Relaxed structures from a DFT study of WF6 adsorbed on hydroxylated monoclinic HfO2(001), with 7.6 bridging OH per nm²

They can include metastable forms and reference structures, such as a clean host or a free molecule. Learned potentials proposed many of the starting structures, and made any amorphous part.

A slab (F6H16Hf32O72W), relaxed in r2SCAN+rVV10 with the first 36 atoms held:
127
Lattice="10.179 0 0 0 10.3684 0 0 0 32" pbc="T T F"
H 3.292 1.962 5
H 8.381 1.962 5.001
H 3.289 7.146 5
H 8.379 7.145 5
O 3.831 1.323 5.473
O 8.92 1.323 5.473
O 3.829 6.508 5.472
O 8.919 6.507 5.472
H 0.565 0.193 5.641
H 5.654 0.192 5.641
H 0.564 5.377 5.64
H 5.653 5.374 5.643
O 4.339 3.885 5.775
O 9.429 3.885 5.775
O 4.34 9.069 5.774
O 9.429 9.069 5.774
O 1.188 0.791 6.1
O 6.277 0.791 6.099
O 1.187 5.975 6.099
O 6.276 5.973 6.1
Hf 2.993 4.966 6.691
Hf 8.083 4.966 6.691
Hf 2.994 10.15 6.691
Hf 8.083 10.15 6.691
Hf 5.069 2.405 6.925
Hf 10.159 2.406 6.925
Hf 5.069 7.59 6.924
Hf 10.158 7.59 6.924
O 1.733 3.438 7.218
O 6.823 3.437 7.218
O 1.733 8.621 7.218
O 6.823 8.621 7.218
O 3.591 1.225 8.029
O 8.681 1.225 8.029
O 3.591 6.409 8.028
O 8.681 6.409 8.028
O 4.037 3.891 8.313
O 9.123 3.887 8.314
O 4.034 9.068 8.306
O 9.124 9.07 8.305
O 0.815 1.647 8.83
O 5.902 1.649 8.837
O 0.815 6.828 8.836
O 5.899 6.833 8.845
Hf 2.464 2.776 9.2
Hf 7.548 2.779 9.207
Hf 2.465 7.951 9.201
Hf 7.555 7.955 9.198
Hf 4.699 0.211 9.644
Hf 9.785 0.221 9.647
Hf 4.708 5.399 9.67
Hf 9.79 5.399 9.655
O 1.306 4.271 9.941
O 6.396 4.274 9.949
O 1.296 9.44 9.933
O 6.39 9.443 9.934
O 3.133 1.323 10.58
O 8.216 1.329 10.595
O 3.121 6.512 10.633
O 8.217 6.513 10.605
O 3.623 3.838 10.87
O 8.716 3.851 10.884
O 3.62 9.014 10.867
O 8.713 9.019 10.861
O 0.364 0.903 11.509
O 5.448 0.885 11.521
O 0.362 6.084 11.532
O 5.435 6.069 11.569
Hf 2.055 4.957 11.821
Hf 2.058 10.139 11.789
Hf 7.142 10.123 11.807
Hf 7.166 4.96 11.851
Hf 4.325 2.4 12.246
Hf 9.376 2.401 12.268
Hf 4.263 7.575 12.3
Hf 9.352 7.567 12.264
O 0.907 3.474 12.582
O 5.998 3.476 12.587
O 0.857 8.683 12.616
O 5.922 8.68 12.614
O 2.75 1.275 13.131
O 7.785 1.288 13.155
O 7.801 6.48 13.194
O 2.654 6.458 13.284
O 3.226 3.964 13.421
O 3.153 9.139 13.412
O 8.241 9.134 13.4
O 8.292 3.976 13.48
O 10.101 1.712 14.173
O 5.005 1.776 14.247
O 10.086 6.938 14.243
O 4.931 6.956 14.294
Hf 1.706 2.684 14.463
Hf 6.788 2.769 14.535
Hf 6.745 7.939 14.544
Hf 1.58 8.038 14.514
Hf 8.822 0.214 14.749
Hf 3.793 0.196 14.751
Hf 3.76 5.343 14.791
Hf 8.851 5.424 14.926
O 0.532 9.734 15.149
O 0.435 4.167 15.208
O 5.58 4.461 15.209
O 5.63 9.633 15.308
H 1.172 0.037 15.52
H 6.207 5.15 15.573
O 2.368 1.196 15.675
O 7.486 1.284 15.709
O 7.319 6.421 15.691
H 6.254 10.273 15.721
O 3.011 8.911 15.843
O 2.973 3.762 15.892
O 2.239 6.375 15.933
O 8.098 8.964 15.917
O 7.941 3.834 16.026
H 0.681 4.272 16.14
H 8.593 8.408 16.525
H 8.366 3.222 16.629
H 3.023 3.508 16.816
F 9.858 5.977 16.823
H 2.89 8.883 16.8
F 0.711 8.004 16.961
W 1.524 6.394 17.661
F 1.175 4.524 17.812
F 3.141 5.619 18.216
F 2.541 7.819 18.364
F 0.505 6.577 19.192

A slab (F6H16Hf32O72W), relaxed in r2SCAN+rVV10 with the first 36 atoms held:
127
Lattice="10.179 0 0 0 10.3684 0 0 0 32" pbc="T T F"
H 3.292 1.962 5
H 8.381 1.962 5.001
H 3.289 7.146 5
H 8.379 7.145 5
O 3.831 1.323 5.473
O 8.92 1.323 5.473
O 3.829 6.508 5.472
O 8.919 6.507 5.472
H 0.565 0.193 5.641
H 5.654 0.192 5.641
H 0.564 5.377 5.64
H 5.653 5.374 5.643
O 4.339 3.885 5.775
O 9.429 3.885 5.775
O 4.34 9.069 5.774
O 9.429 9.069 5.774
O 1.188 0.791 6.1
O 6.277 0.791 6.099
O 1.187 5.975 6.099
O 6.276 5.973 6.1
Hf 2.993 4.966 6.691
Hf 8.083 4.966 6.691
Hf 2.994 10.15 6.691
Hf 8.083 10.15 6.691
Hf 5.069 2.405 6.925
Hf 10.159 2.406 6.925
Hf 5.069 7.59 6.924
Hf 10.158 7.59 6.924
O 1.733 3.438 7.218
O 6.823 3.437 7.218
O 1.733 8.621 7.218
O 6.823 8.621 7.218
O 3.591 1.225 8.029
O 8.681 1.225 8.029
O 3.591 6.409 8.028
O 8.681 6.409 8.028
O 4.034 3.887 8.314
O 9.127 3.891 8.312
O 4.035 9.07 8.305
O 9.124 9.069 8.306
O 0.813 1.648 8.837
O 5.903 1.65 8.833
O 0.81 6.831 8.843
O 5.902 6.832 8.839
Hf 2.459 2.778 9.207
Hf 7.553 2.777 9.2
Hf 2.465 7.955 9.197
Hf 7.556 7.951 9.202
Hf 4.696 0.22 9.647
Hf 9.789 0.211 9.643
Hf 4.7 5.399 9.655
Hf 9.797 5.399 9.67
O 6.398 4.278 9.936
O 1.3 9.441 9.937
O 6.389 9.443 9.929
O 1.306 4.272 9.95
O 3.126 1.329 10.595
O 8.223 1.323 10.58
O 3.127 6.514 10.604
O 8.21 6.511 10.634
O 8.713 3.839 10.869
O 3.626 3.85 10.883
O 3.622 9.021 10.861
O 8.712 9.011 10.867
O 0.36 0.886 11.521
O 5.45 0.895 11.513
O 5.446 6.079 11.539
O 0.348 6.07 11.565
Hf 2.076 4.959 11.849
Hf 7.143 4.956 11.822
Hf 2.05 10.123 11.81
Hf 7.15 10.139 11.787
Hf 9.413 2.401 12.246
Hf 4.287 2.399 12.267
Hf 4.264 7.574 12.261
Hf 9.352 7.57 12.302
O 0.906 3.483 12.595
O 6.007 3.455 12.562
O 0.834 8.675 12.617
O 5.953 8.681 12.608
O 7.839 1.273 13.13
O 2.695 1.291 13.155
O 2.713 6.48 13.191
O 7.741 6.458 13.287
O 8.316 3.964 13.419
O 3.151 9.14 13.404
O 8.245 9.137 13.412
O 3.207 3.971 13.479
O 5.001 1.721 14.186
O 10.089 1.778 14.242
O 4.987 6.967 14.24
O 10.026 6.937 14.293
Hf 6.794 2.678 14.456
Hf 1.698 2.76 14.535
Hf 1.653 7.939 14.549
Hf 6.671 8.041 14.511
Hf 3.72 0.219 14.76
Hf 8.883 0.194 14.752
Hf 8.844 5.333 14.799
Hf 3.769 5.434 14.896
O 5.576 4.231 15.133
O 5.617 9.735 15.147
O 0.482 4.447 15.251
O 0.533 9.624 15.306
H 6.256 0.034 15.521
H 1.124 5.161 15.541
O 2.322 1.238 15.694
O 7.459 1.196 15.676
O 2.228 6.41 15.69
H 1.164 10.291 15.68
O 8.095 8.91 15.846
O 8.06 3.752 15.896
O 7.326 6.375 15.937
O 3.009 8.957 15.922
O 2.94 3.793 15.961
H 5.764 4.284 16.083
H 3.53 8.393 16.502
H 8.152 3.449 16.802
F 4.748 5.962 16.808
H 7.968 8.882 16.802
H 2.788 3.736 16.907
F 5.783 7.99 16.956
W 6.598 6.382 17.657
F 6.248 4.516 17.795
F 8.209 5.609 18.233
F 7.608 7.808 18.369
F 5.563 6.564 19.18
